Relaxed point defects in ZnC2O4 (P21/c)

Each is one defect in a periodic cell, named by the atoms that it adds and removes. Nearby atoms may have rearranged, and its site needn't be the most stable one. Unless it was free, the lattice is the bulk crystal's, which may come from another functional.

One interstitial C atom (C25O48Zn12, charge -4, atomic moments summing to 1.4 μB), loosely relaxed in r2SCAN:
85
Lattice="0 10.2353 0 -7.5971 5.1176 -5.3662 -0.7972 0 10.65" pbc="T T T"
Zn -7.598 10.359 -5.339
Zn -7.509 5.121 -5.172
O -7.463 11.831 -3.679
O -5.237 11.733 -3.411
C -6.36 12.277 -3.224
O -6.066 5.95 -3.057
C -6.871 6.997 -3.087
C -6.623 8.195 -2.373
C -6.424 13.475 -2.299
O -7.633 8.98 -2.191
O -7.571 13.916 -1.99
O -5.433 8.489 -1.913
O -5.329 3.645 -1.799
O -3.699 11.091 -1.035
O -3.746 6.307 -0.927
O -1.472 11.16 -0.766
O -6.705 11.3 -0.819
O -1.459 6.308 -0.745
C -7.858 10.854 -0.586
C -2.628 5.797 -0.469
O -6.835 6.266 -0.511
C -2.612 10.691 -0.533
C -7.957 5.725 -0.368
Zn -5.307 9.874 -0.445
Zn -5.282 5.11 -0.189
C -2.699 4.647 0.339
C -7.95 9.594 0.294
C -2.702 9.525 0.463
C -8.01 14.668 0.453
O -3.834 4.089 0.626
O -6.865 9.109 0.709
O -3.843 9.051 0.68
O -1.567 4.168 0.808
O -6.917 14.223 0.894
O -1.619 9.122 0.984
O -0.405 1.629 1.69
O -5.306 11.83 1.784
O -5.232 6.585 1.875
O -3.078 11.801 1.945
O -3.005 6.577 2.128
C -4.209 12.291 2.182
C -4.154 7.044 2.343
Zn -1.665 2.975 2.39
Zn -1.492 7.696 2.708
Zn -6.829 12.879 2.741
Zn -6.788 7.385 3.029
C -4.261 3.329 3.058
C -4.235 8.311 3.196
O -5.37 3.824 3.336
O -5.373 8.815 3.368
O -3.147 3.787 3.477
O -3.138 8.814 3.606
O -1.343 6.239 4.352
O -6.744 11.414 4.379
O -1.444 1.057 4.54
O -6.868 6.258 4.617
O -4.511 11.414 4.589
O -4.518 6.362 4.703
C -5.653 10.948 4.821
Zn -3.087 5.121 5.22
C -5.686 5.964 5.296
Zn -3.036 10.217 5.295
C -5.734 9.705 5.713
O -1.502 4.018 5.895
O -6.876 9.223 5.912
O -1.551 9.044 6.01
O -6.8 14.193 6.047
O -4.482 3.883 6.052
C -5.624 4.671 6.052
O -4.651 9.253 6.176
C -5.633 6.011 6.843
O -2.747 6.454 6.938
O -2.894 11.678 7.028
O -0.553 6.53 7.31
O -0.682 1.35 7.376
C -1.812 1.869 7.534
C -1.73 6.946 7.474
Zn -4.502 2.718 7.623
Zn -4.53 7.275 7.841
C -1.893 3.127 8.409
C -1.949 8.17 8.385
O -3.128 8.589 8.523
O -3.029 3.616 8.601
O -0.807 3.578 8.874
O -0.915 8.694 8.9

One interstitial C atom (C25O48Zn12, charge +1, atomic moments summing to 0.7 μB), loosely relaxed in r2SCAN:
85
Lattice="0 10.2353 0 -7.5971 5.1176 -5.3662 -0.7972 0 10.65" pbc="T T T"
O -7.578 6.607 -3.738
O -7.503 11.765 -3.685
O -5.33 6.601 -3.517
O -5.274 11.709 -3.442
C -6.489 6.927 -3.175
C -6.41 12.183 -3.195
Zn -3.799 12.76 -2.605
C -6.478 13.371 -2.216
O -7.613 13.861 -1.984
C -6.573 7.783 -1.92
O -5.387 3.539 -1.717
O -5.681 8.556 -1.599
O -3.669 6.181 -1.022
O -3.774 11.247 -0.925
O -6.393 6.138 -0.831
O -1.434 6.297 -0.812
O -6.814 11.201 -0.812
O -1.542 1.069 -0.683
C -2.559 5.793 -0.572
C -7.596 5.845 -0.461
C -2.678 10.804 -0.472
Zn -5.164 5 0.111
Zn -5.369 10.271 0.166
C -2.573 4.568 0.358
C -2.733 9.57 0.448
C -7.874 14.877 0.377
O -3.639 3.958 0.589
O -3.873 9.1 0.698
O -1.457 4.202 0.86
O -1.636 9.127 0.9
O -6.845 14.33 0.889
O -6.994 9.222 1.018
O -5.228 6.571 1.715
O -5.282 11.727 1.723
O -2.998 6.566 1.913
O -3.053 11.68 1.903
Zn -1.62 2.732 2.135
C -4.139 7.03 2.172
C -4.181 12.177 2.158
Zn -1.518 7.683 2.634
Zn -6.864 7.634 2.736
Zn -6.885 12.796 2.685
C -4.224 3.215 3.029
C -4.212 8.244 3.129
O -5.37 3.64 3.331
O -3.13 3.754 3.346
O -5.354 8.719 3.37
O -3.126 8.684 3.605
O -0.319 2.826 3.876
O -6.803 6.115 4.312
O -1.448 6.096 4.329
O -6.776 11.265 4.307
C -0.94 1.68 4.509
O -2.149 1.662 4.581
O -4.578 6.19 4.57
O -4.566 11.257 4.585
C -5.709 5.693 4.794
C -0.372 5.675 4.841
C -5.702 10.807 4.818
Zn -8.321 10.377 5.234
Zn -3.083 5.124 5.29
Zn -3.129 10.207 5.477
C -5.774 4.483 5.745
C -5.816 9.618 5.81
C -0.476 4.536 5.885
O -1.451 9.336 5.913
O -6.918 14.251 5.994
O -1.624 4.084 6.127
O -6.953 9.169 6.07
O -4.682 4.057 6.216
O -4.726 9.179 6.304
O -2.988 6.695 6.935
O -0.76 6.675 7.196
O -3.01 11.706 7.172
O -0.774 1.47 7.35
C -1.905 7.134 7.424
C -1.913 1.937 7.603
Zn -4.614 7.651 7.883
C -2.005 8.326 8.393
C -1.971 3.18 8.506
O -3.149 8.787 8.629
O -3.111 3.668 8.729
O -0.918 8.758 8.888
O -0.88 3.617 8.969
Zn -0.828 10.141 10.546

One interstitial C atom (C25O48Zn12, charge +3, atomic moments summing to 0.7 μB), loosely relaxed in r2SCAN:
85
Lattice="0 10.2353 0 -7.5971 5.1176 -5.3662 -0.7972 0 10.65" pbc="T T T"
Zn -7.549 15.254 -5.118
O -7.484 11.878 -3.709
O -7.579 6.576 -3.577
O -5.254 11.779 -3.407
O -5.373 6.764 -3.282
C -6.396 12.266 -3.192
C -6.542 7.138 -3.085
Zn -4.031 7.945 -2.496
Zn -3.772 12.631 -2.404
C -6.754 8.361 -2.161
C -6.457 13.453 -2.208
O -7.571 13.995 -2.001
O -5.371 3.575 -1.661
O -5.713 8.866 -1.642
O -3.805 6.224 -1.014
O -1.556 6.221 -0.863
O -3.653 11.209 -0.933
O -1.405 0.966 -0.656
C -2.705 5.771 -0.598
O -6.911 6.172 -0.643
O -6.87 11.325 -0.61
C -2.56 10.747 -0.47
Zn -5.395 5.052 -0.079
Zn -5.326 10.253 0.004
C -2.752 4.589 0.374
C -2.698 9.518 0.414
O -3.844 4.047 0.643
O -3.84 9.024 0.574
O -1.617 9.085 0.929
O -7.678 9.156 0.912
O -1.653 4.311 0.987
O -6.981 14.189 0.966
O -5.231 6.645 1.632
O -5.344 11.592 1.661
O -3.121 11.453 1.911
O -3.013 6.582 1.988
C -4.184 7.094 2.134
C -4.238 11.981 2.139
Zn -1.533 7.937 2.622
Zn -6.898 12.761 2.654
Zn -6.851 7.613 2.755
Zn -1.597 2.008 2.865
Zn -2.116 4.973 2.858
C -4.25 3.004 3.015
C -4.259 8.361 3.024
O -5.314 3.589 3.25
O -5.399 8.871 3.184
O -3.088 3.389 3.423
O -0.349 3.622 3.385
O -3.182 8.784 3.527
O -1.394 6.331 4.071
O -6.12 6.353 4.23
O -6.777 11.304 4.305
O -1.535 0.935 4.528
O -4.552 11.308 4.623
C -0.466 5.878 4.815
C -5.706 10.86 4.829
C -5.296 5.771 4.944
C -0.416 0.528 4.986
O -3.88 6.005 4.964
Zn -3.134 10.248 5.549
C -0.886 4.809 5.817
C -5.844 9.68 5.823
C -5.553 4.798 5.895
C -0.479 9.525 5.894
O -2.251 4.569 5.991
O -6.654 4.23 6.139
C -3.374 5.385 6.087
O -1.626 9.049 6.109
O -6.994 9.245 6.066
O -4.77 9.229 6.34
O -4.379 4.565 6.613
O -3.142 6.525 7.082
O -2.967 11.72 7.137
O -0.873 6.486 7.263
O -0.732 1.431 7.366
C -1.976 6.97 7.525
C -1.87 1.905 7.612
C -2.034 8.205 8.449
C -1.936 3.106 8.582
O -3.151 8.748 8.657
O -3.081 3.548 8.858
O -0.93 8.582 8.925
O -0.847 3.568 9.025
Zn -0.814 5.224 10.569

One interstitial C atom (C25O48Zn12, charge -1, atomic moments summing to 0.6 μB), loosely relaxed in r2SCAN:
85
Lattice="0 10.2353 0 -7.5971 5.1176 -5.3662 -0.7972 0 10.65" pbc="T T T"
Zn -7.593 5.173 -5.122
O -7.586 6.729 -3.479
O -7.51 11.576 -3.487
O -5.355 6.636 -3.224
C -6.481 7.151 -3.027
O -5.317 11.397 -3.011
C -6.419 12.003 -2.998
Zn -3.827 7.719 -2.655
C -6.48 13.352 -2.24
C -6.535 8.392 -2.129
O -7.605 13.901 -2.104
O -7.67 8.886 -1.915
O -5.392 3.585 -1.793
O -5.439 8.812 -1.657
O -3.714 6.172 -0.952
O -3.673 11.342 -0.876
O -6.848 6.243 -0.721
O -1.488 6.208 -0.688
O -1.438 1.115 -0.637
O -6.884 11.438 -0.622
C -2.631 5.729 -0.472
C -2.584 10.885 -0.425
Zn -5.34 5.129 -0.07
Zn -5.328 10.311 -0.023
C -2.718 4.504 0.459
C -2.665 9.638 0.459
O -3.809 9.154 0.64
O -3.861 4.037 0.684
O -1.634 4.056 0.938
O -1.584 9.186 0.942
O -7.011 9.258 0.877
O -6.935 14.302 0.851
O -5.211 6.737 1.607
O -5.256 11.735 1.698
O -3 6.584 1.927
O -3.027 11.708 1.977
C -4.123 7.127 2.113
C -4.173 12.182 2.177
Zn -6.831 7.915 2.446
Zn -1.571 2.645 2.72
Zn -1.495 7.584 2.73
Zn -6.897 12.729 2.756
C -4.156 8.39 3.001
C -4.264 3.191 3.078
O -5.235 9.009 3.1
O -5.401 3.677 3.266
O -3.184 3.647 3.566
O -3.064 8.743 3.555
O -6.683 6.966 4.156
O -6.785 11.114 4.228
O -1.48 1.078 4.403
O -1.511 6.249 4.423
O -4.576 6.316 4.544
O -4.576 11.301 4.604
C -5.851 6.168 4.678
C -5.701 10.77 4.782
C -0.388 0.634 4.864
C -0.427 5.819 4.913
Zn -3.249 5.133 5.349
Zn -3.073 10.183 5.261
C -6.472 5.099 5.405
C -0.52 4.576 5.788
C -5.781 9.588 5.769
C -0.432 9.627 5.775
C -5.805 3.93 5.866
O -6.508 13.136 5.85
O -1.651 4.08 5.993
O -6.919 9.135 6.037
O -1.569 9.139 6.011
O -4.686 9.145 6.228
O -4.577 3.911 6.321
O -3.035 6.632 7.049
O -2.962 11.677 7.081
O -0.731 1.573 7.203
O -0.802 6.574 7.291
C -1.883 1.967 7.497
C -1.939 7.062 7.515
Zn -4.597 12.679 7.929
C -1.996 3.195 8.439
C -1.987 8.289 8.441
O -3.153 3.582 8.736
O -3.121 8.789 8.681
O -0.926 3.736 8.843
O -0.893 8.71 8.894
Zn -0.813 5.05 10.614

One interstitial C atom (C25O48Zn12, charge -3, atomic moments summing to 0.7 μB), loosely relaxed in r2SCAN:
85
Lattice="0 10.2353 0 -7.5971 5.1176 -5.3662 -0.7972 0 10.65" pbc="T T T"
Zn -7.567 10.336 -5.301
Zn -7.51 5.12 -5.159
O -7.461 11.823 -3.709
O -5.236 11.721 -3.422
C -6.358 12.266 -3.24
C -6.842 7.001 -3.079
O -6.027 5.962 -3.023
C -6.605 8.207 -2.373
C -6.429 13.467 -2.315
O -7.63 8.974 -2.189
O -7.572 13.915 -2.01
O -5.415 8.516 -1.926
O -5.334 3.628 -1.794
O -3.699 11.109 -1.021
O -3.718 6.232 -0.948
O -1.47 11.17 -0.755
O -6.712 11.308 -0.837
O -1.48 6.246 -0.732
C -7.863 10.86 -0.603
C -2.632 5.786 -0.502
O -6.843 6.31 -0.523
C -2.611 10.701 -0.527
C -7.966 5.774 -0.383
Zn -5.308 9.895 -0.428
Zn -5.341 5.066 -0.246
C -7.953 9.612 0.3
C -2.714 4.574 0.408
C -8.012 14.715 0.439
C -2.698 9.522 0.454
O -3.841 4.072 0.622
O -3.838 9.039 0.664
O -6.867 9.131 0.717
O -1.618 4.166 0.896
O -6.917 14.262 0.869
O -1.615 9.112 0.971
O -0.373 1.622 1.692
O -5.228 6.562 1.828
O -5.313 11.818 1.791
O -2.994 6.577 2.013
O -3.086 11.773 1.972
C -4.219 12.265 2.205
C -4.149 7.022 2.28
Zn -1.646 2.851 2.551
Zn -1.49 7.685 2.697
Zn -6.83 12.872 2.753
Zn -6.785 7.376 3.03
C -4.271 3.307 3.08
C -4.222 8.266 3.18
O -5.377 3.816 3.34
O -5.359 8.769 3.362
O -3.157 3.776 3.486
O -3.125 8.764 3.597
O -1.35 6.232 4.322
O -6.75 11.375 4.39
O -1.454 1.102 4.515
O -6.868 6.239 4.606
O -4.517 11.391 4.59
O -4.519 6.353 4.692
C -5.654 10.917 4.828
Zn -3.084 5.128 5.231
C -5.687 5.954 5.282
Zn -3.03 10.23 5.267
C -5.724 9.673 5.72
O -1.504 4.042 5.916
O -6.857 9.182 5.926
O -1.551 9.092 6.009
O -4.475 3.884 6.061
C -5.614 4.676 6.061
O -6.792 14.203 6.073
O -4.632 9.229 6.183
C -5.619 6.026 6.84
O -2.743 6.512 6.898
O -2.898 11.73 7.041
O -0.556 6.549 7.305
O -0.688 1.424 7.376
C -1.725 6.989 7.442
C -1.823 1.925 7.556
Zn -4.506 2.717 7.631
Zn -4.541 7.444 7.635
C -1.942 8.2 8.373
C -1.917 3.152 8.484
O -3.125 8.602 8.524
O -3.066 3.614 8.707
O -0.911 8.702 8.908
O -0.838 3.6 8.961

One interstitial O atom (C24O49Zn12, charge +2), loosely relaxed in r2SCAN:
85
Lattice="0 10.2353 0 -7.5971 5.1176 -5.3662 -0.7972 0 10.65" pbc="T T T"
O -5.94 5.293 -4.133
O -7.489 11.662 -3.618
O -7.711 6.783 -3.547
O -5.482 6.488 -3.329
O -5.262 11.572 -3.283
C -6.637 7.133 -3.096
C -6.406 12.074 -3.112
Zn -3.745 12.552 -2.453
C -6.475 8.351 -2.195
C -6.48 13.333 -2.216
O -7.605 13.869 -2.057
O -7.565 8.912 -1.939
O -5.381 3.543 -1.758
O -5.33 8.684 -1.796
O -3.711 6.154 -1.076
O -6.826 6.207 -0.814
O -1.478 6.185 -0.809
O -3.591 11.309 -0.817
O -1.341 0.911 -0.655
O -6.83 11.453 -0.707
C -2.625 5.732 -0.568
C -2.509 10.792 -0.384
Zn -5.342 5.114 -0.102
Zn -5.278 10.528 0.156
C -7.999 9.723 0.395
C -2.716 4.573 0.454
C -2.704 9.593 0.549
O -3.855 4.107 0.705
O -3.877 9.236 0.79
O -6.874 9.338 0.85
O -6.939 14.322 0.873
O -1.63 4.166 0.973
O -1.646 9.033 0.983
O -5.259 6.71 1.607
O -5.236 11.865 1.759
O -3.032 6.615 1.883
O -3.013 11.853 2.029
C -4.159 7.128 2.084
Zn -6.879 7.954 2.271
C -4.148 12.317 2.252
Zn -6.857 12.804 2.586
Zn -1.599 2.835 2.732
Zn -1.524 7.606 2.712
C -4.232 8.314 3.073
C -4.276 3.309 3.18
O -5.413 3.793 3.35
O -5.391 8.743 3.332
O -3.155 8.714 3.595
O -3.2 3.765 3.699
O -6.924 6.061 3.967
C -5.802 6.132 4.268
O -6.793 11.202 4.326
O -1.464 1.085 4.38
O -1.471 6.211 4.364
O -4.696 6.286 4.624
O -4.576 11.304 4.621
C -0.375 0.625 4.818
C -0.363 5.823 4.849
C -5.707 10.79 4.828
Zn -3.062 10.257 5.317
Zn -3.038 5.1 5.377
O -6.692 13.68 5.612
C -5.775 9.559 5.772
C -0.436 9.642 5.773
O -1.499 4.055 6.005
O -6.911 9.061 5.981
O -1.573 9.167 6.03
C -5.886 4.215 6.18
O -4.684 9.114 6.249
O -4.68 4.173 6.411
O -3.019 6.645 6.934
O -0.716 1.557 7.147
O -2.96 11.686 7.088
O -0.775 6.582 7.197
C -1.91 7.058 7.419
C -1.862 1.944 7.485
Zn -4.571 7.728 7.964
C -1.97 8.236 8.401
C -1.942 3.133 8.467
O -3.068 8.753 8.687
O -3.09 3.543 8.776
O -0.847 3.619 8.875
O -0.852 8.616 8.888
Zn -0.796 5.09 10.62
Zn -0.859 9.687 10.595

One interstitial O atom (C24O49Zn12, charge -2), loosely relaxed in r2SCAN:
85
Lattice="0 10.2353 0 -7.5971 5.1176 -5.3662 -0.7972 0 10.65" pbc="T T T"
O -7.514 11.858 -3.652
O -7.604 6.525 -3.495
O -5.286 11.851 -3.436
C -6.432 12.3 -3.174
C -6.538 6.867 -2.885
O -5.503 6.194 -2.761
C -6.561 8.227 -2.174
C -6.508 13.465 -2.169
O -7.687 8.771 -2.006
O -7.652 13.929 -1.921
O -5.454 8.676 -1.766
O -5.424 3.628 -1.656
O -3.718 11.204 -0.997
O -3.713 6.154 -0.863
O -1.49 1.017 -0.789
O -6.765 11.317 -0.803
O -1.489 6.166 -0.663
C -7.914 10.86 -0.577
O -6.937 6.274 -0.527
C -2.629 10.767 -0.542
C -2.639 5.704 -0.408
Zn -5.314 10.102 -0.142
Zn -5.343 5.215 0.012
C -8.014 9.641 0.365
C -2.672 9.567 0.426
C -2.725 4.482 0.519
O -3.809 9.102 0.691
O -3.871 4.029 0.752
O -6.939 9.189 0.839
O -1.576 9.149 0.902
O -1.635 4.011 0.966
O -7.002 14.291 0.97
O -5.227 6.645 1.641
O -5.275 11.698 1.623
O -2.997 6.593 1.941
O -3.045 11.635 1.871
C -4.187 12.112 2.11
C -4.154 7.025 2.207
Zn -1.561 2.518 2.61
Zn -1.537 7.742 2.614
Zn -6.895 12.793 2.614
Zn -6.838 7.444 2.833
C -4.252 3.046 3.11
C -4.263 8.229 3.15
O -5.396 8.732 3.345
O -5.381 3.496 3.404
O -3.144 3.448 3.582
O -3.171 8.696 3.624
O -4.473 5.905 4.147
O -6.794 6.065 4.201
O -1.392 6.208 4.315
O -6.822 11.275 4.305
O -1.535 1 4.451
O -4.584 11.292 4.505
C -5.731 10.871 4.8
C -0.454 0.606 4.98
C -5.591 6.019 4.979
Zn -8.296 5.102 5.078
Zn -3.048 5.111 5.118
Zn -3.122 10.159 5.244
C -5.717 4.689 5.817
O -5.486 7.104 5.758
C -0.503 9.594 5.869
C -5.804 9.787 5.882
O -6.835 4.13 6.003
O -1.57 4.064 5.955
O -1.638 9.093 6.076
O -6.931 9.33 6.187
O -4.635 4.206 6.313
O -4.701 9.453 6.401
O -3.033 1.632 6.989
O -2.947 6.478 6.982
O -0.817 1.508 7.266
O -0.732 6.535 7.264
C -1.941 2.02 7.489
C -1.898 6.957 7.485
Zn -4.713 7.509 7.515
Zn -4.613 2.779 7.811
C -2.064 8.159 8.426
C -1.972 3.196 8.481
O -3.228 8.581 8.599
O -3.105 3.673 8.743
O -0.99 8.635 8.922
O -0.877 3.597 8.977
Zn -0.816 5.062 10.62

One interstitial O atom (C24O49Zn12, charge -4), loosely relaxed in r2SCAN:
85
Lattice="0 10.2353 0 -7.5971 5.1176 -5.3662 -0.7972 0 10.65" pbc="T T T"
O -7.507 6.614 -3.616
O -7.5 11.909 -3.648
O -5.277 11.957 -3.43
O -5.293 6.594 -3.315
C -6.428 12.393 -3.17
C -6.433 7.068 -3.104
C -6.532 8.266 -2.162
C -6.524 13.554 -2.211
O -7.693 8.719 -1.953
O -7.686 13.977 -1.955
O -5.441 3.762 -1.707
O -5.463 8.704 -1.669
O -3.712 11.277 -1.022
O -1.471 1.078 -0.825
O -3.72 6.144 -0.833
O -6.754 11.337 -0.845
O -6.856 6.21 -0.716
C -2.62 10.825 -0.579
C -7.924 10.934 -0.609
O -1.517 6.264 -0.447
C -2.659 5.731 -0.303
Zn -5.323 10.137 -0.127
Zn -0.024 5.124 0.002
Zn -5.313 5.21 0.069
C -2.657 9.594 0.297
O -3.774 9.052 0.482
C -8.021 14.79 0.523
C -2.719 4.462 0.552
O -3.864 3.976 0.759
O -7.028 9.234 0.822
O -1.553 9.171 0.794
O -1.628 3.997 0.988
O -6.904 14.365 0.983
O -5.275 6.647 1.589
O -5.206 11.606 1.584
O -2.976 11.543 1.833
O -3.026 6.576 1.894
C -4.173 7.115 2.104
C -4.115 11.997 2.099
Zn -1.562 7.776 2.494
Zn -6.827 7.575 2.65
Zn -6.795 12.767 2.557
Zn -1.515 2.346 2.769
C -4.26 8.276 2.933
C -4.166 2.905 3.117
O -5.407 8.751 3.294
O -3.133 8.837 3.303
O -5.308 3.356 3.403
O -3.084 3.335 3.574
O -4.599 5.775 4.021
O -6.84 6.076 4.156
O -1.475 0.928 4.346
O -1.378 6.33 4.281
O -6.75 11.221 4.329
C -5.698 5.603 4.609
O -4.499 11.034 4.553
C -0.391 0.578 4.872
C -5.687 10.77 4.874
Zn -8.367 15.326 5.128
Zn -3.27 9.415 5.243
Zn -3.109 5.783 5.416
C -0.494 4.624 5.71
C -5.758 4.66 5.725
O -3.695 7.591 5.733
O -1.673 4.266 5.937
O -6.892 4.147 6.03
C -5.858 9.825 6.039
O -1.533 9.228 6.24
O -7.009 9.317 6.238
O -4.651 4.315 6.29
O -4.849 9.608 6.755
O -3.045 1.775 7.005
O -0.819 1.656 7.199
O -0.617 6.523 7.315
C -1.95 2.153 7.472
Zn -4.434 7.659 7.507
O -2.796 6.144 7.585
Zn -4.601 2.909 7.776
C -1.77 6.832 7.769
C -1.967 3.278 8.512
C -1.891 8.13 8.531
O -3.035 8.629 8.651
O -3.101 3.716 8.824
O -0.867 3.678 9.003
O -0.807 8.646 8.972

One interstitial O atom (C24O49Zn12, charge -1, atomic moments summing to 0.9 μB), loosely relaxed in r2SCAN:
85
Lattice="0 10.2353 0 -7.5971 5.1176 -5.3662 -0.7972 0 10.65" pbc="T T T"
O -7.528 11.801 -3.644
O -7.61 6.597 -3.527
O -5.303 11.777 -3.408
C -6.446 12.244 -3.166
O -5.458 6.348 -2.967
C -6.541 6.971 -2.959
C -6.565 8.286 -2.17
C -6.516 13.44 -2.194
O -7.695 8.809 -1.981
O -7.657 13.915 -1.958
O -5.457 8.726 -1.751
O -5.429 3.625 -1.699
O -3.725 11.258 -0.999
O -3.711 6.141 -0.935
O -1.494 1.04 -0.784
O -6.82 11.343 -0.773
O -1.486 6.159 -0.702
O -6.9 6.239 -0.627
C -2.635 5.701 -0.458
C -2.639 10.81 -0.536
Zn -5.342 10.176 -0.101
Zn -5.339 5.186 -0.022
C -8.021 9.638 0.402
C -2.689 9.607 0.428
C -2.725 4.498 0.498
O -3.871 4.046 0.742
O -3.829 9.148 0.685
O -6.935 9.203 0.862
O -1.596 9.172 0.896
O -6.976 14.294 0.947
O -1.636 4.042 0.965
O -5.241 6.669 1.623
O -5.28 11.713 1.648
O -3.013 6.634 1.883
O -3.049 11.667 1.888
C -4.16 7.088 2.129
C -4.191 12.132 2.134
Zn -1.572 2.559 2.628
Zn -1.54 7.714 2.632
Zn -6.882 12.78 2.601
Zn -6.847 7.46 2.831
C -4.259 3.07 3.131
C -4.258 8.276 3.11
O -5.391 3.528 3.408
O -5.401 8.732 3.354
O -3.157 3.482 3.606
O -3.171 8.719 3.598
O -4.494 5.854 4.175
O -6.819 6.053 4.251
O -6.817 11.253 4.344
O -1.513 1.019 4.431
O -1.452 6.182 4.352
O -4.583 11.293 4.557
C -0.362 5.743 4.824
C -5.725 10.846 4.832
C -0.427 0.602 4.929
C -5.653 5.894 4.95
Zn -8.357 15.28 5.107
Zn -3.059 5.051 5.22
Zn -3.094 10.221 5.314
O -5.273 7.012 5.647
C -5.757 4.611 5.836
C -0.475 9.603 5.846
C -5.793 9.712 5.867
O -1.566 4.036 6.008
O -6.881 14.312 6.021
O -1.613 9.113 6.068
O -6.914 9.203 6.115
O -4.67 4.15 6.319
O -4.696 9.367 6.395
O -2.966 6.521 7.013
O -3.008 11.817 6.993
O -0.788 1.481 7.266
O -0.744 6.54 7.273
C -1.916 1.983 7.49
C -1.899 6.983 7.502
Zn -4.663 7.576 7.712
Zn -4.613 2.665 7.889
C -2.032 8.189 8.444
C -1.967 3.167 8.474
O -3.182 8.638 8.648
O -3.102 3.648 8.721
O -0.947 8.647 8.927
O -0.875 3.571 8.973
Zn -0.812 5.051 10.629

One interstitial O atom (C24O49Zn12, charge -3, atomic moments summing to 0.7 μB), loosely relaxed in r2SCAN:
85
Lattice="0 10.2353 0 -7.5971 5.1176 -5.3662 -0.7972 0 10.65" pbc="T T T"
O -7.507 11.888 -3.662
O -7.509 6.615 -3.649
O -5.283 11.932 -3.465
O -5.292 6.596 -3.37
C -6.433 12.352 -3.191
C -6.431 7.057 -3.136
C -6.533 8.25 -2.17
C -6.526 13.517 -2.202
O -7.69 8.708 -1.959
O -7.682 13.948 -1.966
O -5.443 3.714 -1.714
O -5.463 8.68 -1.675
O -3.708 11.309 -1.055
O -3.703 6.146 -0.851
O -6.759 11.345 -0.864
O -1.472 1.119 -0.828
O -6.847 6.187 -0.75
C -7.93 10.939 -0.629
C -2.619 10.872 -0.604
O -1.498 6.249 -0.46
C -2.646 5.734 -0.312
Zn -5.343 10.147 -0.133
Zn -0.018 5.073 -0.011
Zn -5.3 5.239 0.088
C -2.669 9.633 0.301
O -3.784 9.108 0.482
C -8.023 14.789 0.523
C -2.712 4.465 0.557
O -3.858 3.984 0.763
O -7.039 9.242 0.807
O -1.57 9.219 0.797
O -1.622 3.996 0.993
O -6.906 14.374 0.988
O -5.293 6.644 1.586
O -5.215 11.633 1.575
O -2.985 11.573 1.816
O -3.027 6.587 1.854
C -4.18 7.124 2.096
C -4.124 12.022 2.09
Zn -1.574 7.766 2.498
Zn -6.827 7.643 2.588
Zn -6.789 12.787 2.55
Zn -1.525 2.345 2.775
C -4.257 8.267 2.927
C -4.179 2.907 3.142
O -5.41 8.74 3.301
O -3.122 8.837 3.303
O -5.323 3.338 3.46
O -3.1 3.335 3.601
O -4.598 5.783 4.101
O -6.818 6.089 4.213
O -1.471 0.925 4.338
O -1.383 6.332 4.263
O -6.744 11.22 4.344
C -5.701 5.593 4.616
O -4.494 11.029 4.563
C -0.386 0.574 4.857
C -5.679 10.768 4.87
Zn -3.258 9.387 5.233
Zn -3.069 5.804 5.429
C -0.503 4.635 5.7
C -5.763 4.61 5.776
O -3.728 7.572 5.759
O -1.684 4.289 5.935
C -5.854 9.802 6.038
O -6.897 4.141 6.065
O -1.531 9.203 6.214
O -6.991 9.263 6.205
O -4.671 4.285 6.32
O -4.846 9.591 6.743
O -3.027 1.758 7.001
O -0.801 1.654 7.19
O -0.613 6.55 7.315
C -1.934 2.146 7.463
O -2.78 6.161 7.613
Zn -4.434 7.668 7.559
C -1.759 6.848 7.778
Zn -4.591 2.811 7.85
C -1.968 3.279 8.497
C -1.889 8.165 8.554
O -3.037 8.645 8.682
O -3.101 3.716 8.81
O -0.868 3.681 8.98
O -0.811 8.673 8.999
Zn -0.79 0.009 10.555

Zn in place of one C atom (C23O48Zn13, charge +2), loosely relaxed in r2SCAN:
84
Lattice="0 10.2353 0 -7.5971 5.1176 -5.3662 -0.7972 0 10.65" pbc="T T T"
O -7.46 11.661 -3.645
O -7.602 6.586 -3.411
O -5.235 11.775 -3.413
O -5.349 6.545 -3.302
C -6.395 12.186 -3.19
C -6.469 7.032 -3.031
C -6.553 13.433 -2.292
C -6.478 8.292 -2.142
O -7.755 13.818 -2.102
O -7.594 8.816 -1.897
O -5.523 3.724 -1.809
O -5.372 8.706 -1.695
O -3.739 6.126 -0.955
O -3.72 11.393 -0.976
O -1.473 1.178 -0.765
O -1.501 6.232 -0.718
O -6.818 11.341 -0.704
C -2.622 10.94 -0.553
C -2.622 5.712 -0.5
C -7.927 10.819 -0.451
O -7.818 5.721 -0.411
Zn -5.308 10.236 -0.064
Zn -5.254 5.099 0.03
C -2.657 4.48 0.421
C -2.669 9.702 0.351
C -7.942 14.862 0.4
C -8 9.614 0.495
O -3.76 3.93 0.644
O -3.766 9.163 0.582
O -6.822 14.447 0.817
O -1.546 4.104 0.921
O -1.556 9.347 0.893
O -6.9 9.188 0.958
O -5.253 6.649 1.579
O -5.14 11.664 1.745
O -3.043 6.446 1.868
O -2.907 11.704 2.042
C -4.145 7.017 2.071
C -4.09 12.146 2.234
Zn -1.548 2.914 2.581
Zn -6.827 7.74 2.636
Zn -1.482 10.179 2.722
Zn -6.803 12.625 2.747
Zn -1.487 7.21 2.774
C -4.133 8.264 2.977
C -4.216 3.162 3.134
O -5.372 3.6 3.346
O -5.234 8.778 3.272
O -2.984 8.673 3.356
O -3.148 3.667 3.594
O -6.729 6.232 4.309
O -6.699 11.224 4.34
O -1.514 0.983 4.378
O -1.443 6.083 4.424
O -4.504 6.223 4.589
O -4.476 11.288 4.638
C -5.654 5.774 4.807
C -5.611 10.802 4.85
Zn -8.339 15.33 4.918
Zn -8.342 10.232 5.215
Zn -3.069 5.114 5.43
Zn -3.018 10.406 5.686
C -5.788 4.565 5.759
C -5.719 9.598 5.808
O -6.858 9.122 6.023
O -1.463 9.239 6.005
O -6.938 14.336 5.951
O -1.541 4.018 6.091
O -4.714 4.125 6.275
O -4.631 9.176 6.314
O -2.961 6.633 7.024
O -2.983 1.607 7.117
O -0.726 6.592 7.253
O -0.762 1.49 7.412
C -1.867 7.066 7.491
C -1.873 2.025 7.593
Zn -4.586 7.674 7.937
Zn -4.601 2.716 7.955
C -1.938 8.277 8.428
C -1.941 3.268 8.479
O -3.08 3.76 8.69
O -3.063 8.773 8.668
O -0.831 8.697 8.892
O -0.847 3.701 8.95
